Relaxed structures from a DFT study of (CH3)3CN adsorbed on Al-terminated Al3Ta(110)

They can include metastable forms and reference structures, such as a clean host or a free molecule. Learned potentials proposed many of the starting structures, and made any amorphous part.

A slab (Al66C4H9NTa18), relaxed in rev-vdW-DF2 with the first 48 atoms held:
98
Lattice="10.8783 0 0 -2.7196 12.8247 0 0 0 25" pbc="T T F"
Al 1.36 2.138 6
Al 4.079 2.138 6
Al 6.799 2.138 6
Al 9.518 2.138 6
Al -1.36 6.412 6
Al 1.36 6.412 6
Al 4.079 6.412 6
Al 6.799 6.412 6
Al -1.36 10.687 6
Al 1.36 10.687 6
Al 4.079 10.687 6
Al 6.799 10.687 6
Al 0 0 7.36
Ta 2.72 0 7.36
Al 5.439 0 7.36
Ta 8.159 0 7.36
Ta 0 4.275 7.36
Al 2.72 4.275 7.36
Ta 5.439 4.275 7.36
Al 8.159 4.275 7.36
Al 0 8.55 7.36
Ta 2.72 8.55 7.36
Al 5.439 8.55 7.36
Ta 8.159 8.55 7.36
Al 1.36 2.138 8.72
Al 4.079 2.138 8.72
Al 6.799 2.138 8.72
Al 9.518 2.138 8.72
Al -1.36 6.412 8.72
Al 1.36 6.412 8.72
Al 4.079 6.412 8.72
Al 6.799 6.412 8.72
Al -1.36 10.687 8.72
Al 1.36 10.687 8.72
Al 4.079 10.687 8.72
Al 6.799 10.687 8.72
Ta 0 0 10.079
Al 2.72 0 10.079
Ta 5.439 0 10.079
Al 8.159 0 10.079
Al 0 4.275 10.079
Ta 2.72 4.275 10.079
Al 5.439 4.275 10.079
Ta 8.159 4.275 10.079
Ta 0 8.55 10.079
Al 2.72 8.55 10.079
Ta 5.439 8.55 10.079
Al 8.159 8.55 10.079
Al 1.365 2.135 11.411
Al 4.088 2.145 11.44
Al 6.791 2.146 11.439
Al 9.512 2.135 11.411
Al -1.361 6.413 11.409
Al 1.36 6.414 11.412
Al 4.082 6.403 11.409
Al 6.797 6.402 11.409
Al -1.361 10.682 11.41
Al 1.356 10.682 11.409
Al 4.082 10.684 11.409
Al 6.801 10.685 11.408
Ta 0.001 4.292 12.774
Ta 8.155 8.545 12.784
Ta 2.722 8.554 12.793
Ta -0.003 12.814 12.778
Ta 5.44 12.813 12.778
Ta 5.439 4.251 12.887
Al 2.719 12.793 12.927
Al 2.701 4.27 12.991
Al 8.178 4.268 12.992
Al -0.002 8.548 12.999
Al 5.441 8.553 13
Al -2.719 12.819 12.999
Al 1.321 2.142 14.05
Al 9.557 2.141 14.048
Al -1.359 6.414 14.048
Al 1.358 6.416 14.05
Al 4.073 6.423 14.04
Al 6.805 6.422 14.04
Al -1.36 10.685 14.046
Al 6.8 10.683 14.045
Al 3.957 2.075 14.078
Al 6.92 2.075 14.078
Al 1.35 10.683 14.059
Al 4.086 10.681 14.057
N 5.438 2.863 14.904
H 6.756 4.9 16.289
H 4.225 4.976 16.307
C 5.437 3.164 16.375
H 7.613 3.354 16.524
H 3.273 3.477 16.475
H 4.491 1.248 16.847
H 6.273 1.196 16.841
C 6.703 3.92 16.79
C 4.207 3.981 16.779
C 5.4 1.813 17.113
H 4.178 4.123 17.87
H 6.714 4.091 17.877
H 5.407 1.959 18.203

A slab (Al66C4H9NTa18), relaxed in rev-vdW-DF2 with the first 48 atoms held:
98
Lattice="10.8783 0 0 -2.7196 12.8247 0 0 0 25" pbc="T T F"
Al 1.36 2.138 6
Al 4.079 2.138 6
Al 6.799 2.138 6
Al 9.518 2.138 6
Al -1.36 6.412 6
Al 1.36 6.412 6
Al 4.079 6.412 6
Al 6.799 6.412 6
Al -1.36 10.687 6
Al 1.36 10.687 6
Al 4.079 10.687 6
Al 6.799 10.687 6
Al 0 0 7.36
Ta 2.72 0 7.36
Al 5.439 0 7.36
Ta 8.159 0 7.36
Ta 0 4.275 7.36
Al 2.72 4.275 7.36
Ta 5.439 4.275 7.36
Al 8.159 4.275 7.36
Al 0 8.55 7.36
Ta 2.72 8.55 7.36
Al 5.439 8.55 7.36
Ta 8.159 8.55 7.36
Al 1.36 2.138 8.72
Al 4.079 2.138 8.72
Al 6.799 2.138 8.72
Al 9.518 2.138 8.72
Al -1.36 6.412 8.72
Al 1.36 6.412 8.72
Al 4.079 6.412 8.72
Al 6.799 6.412 8.72
Al -1.36 10.687 8.72
Al 1.36 10.687 8.72
Al 4.079 10.687 8.72
Al 6.799 10.687 8.72
Ta 0 0 10.079
Al 2.72 0 10.079
Ta 5.439 0 10.079
Al 8.159 0 10.079
Al 0 4.275 10.079
Ta 2.72 4.275 10.079
Al 5.439 4.275 10.079
Ta 8.159 4.275 10.079
Ta 0 8.55 10.079
Al 2.72 8.55 10.079
Ta 5.439 8.55 10.079
Al 8.159 8.55 10.079
Al 1.352 2.146 11.439
Al 4.073 2.135 11.411
Al 6.805 2.135 11.411
Al 9.527 2.145 11.44
Al -1.357 6.403 11.409
Al 1.358 6.402 11.409
Al 4.079 6.413 11.409
Al 6.799 6.414 11.412
Al -1.357 10.684 11.409
Al 1.362 10.685 11.408
Al 4.078 10.682 11.41
Al 6.795 10.681 11.409
Ta 5.441 4.292 12.774
Ta 2.716 8.545 12.784
Ta 8.162 8.554 12.793
Ta 0.001 12.813 12.778
Ta 5.437 12.814 12.778
Ta 0 4.251 12.887
Al 8.158 12.793 12.927
Al 2.739 4.268 12.992
Al 8.14 4.269 12.991
Al 5.437 8.548 12.999
Al 0.002 8.553 13
Al 2.72 12.819 12.999
Al 4.118 2.141 14.049
Al 6.761 2.142 14.05
Al 1.366 6.422 14.04
Al 4.081 6.414 14.048
Al 6.798 6.416 14.05
Al 9.513 6.423 14.041
Al 1.361 10.683 14.045
Al 4.079 10.685 14.046
Al 1.482 2.075 14.077
Al 9.397 2.075 14.078
Al -1.353 10.681 14.057
Al 6.789 10.683 14.059
N 0 2.863 14.903
H 1.291 4.92 16.293
H 9.636 4.954 16.303
C 0.001 3.163 16.374
H 2.174 3.386 16.511
H 8.711 3.442 16.488
H 0.867 1.208 16.839
H 9.963 1.231 16.843
C 1.257 3.936 16.786
C 9.638 3.962 16.782
C -0.015 1.81 17.111
H 1.272 4.098 17.874
H 9.615 4.111 17.872
H -0.012 1.955 18.202
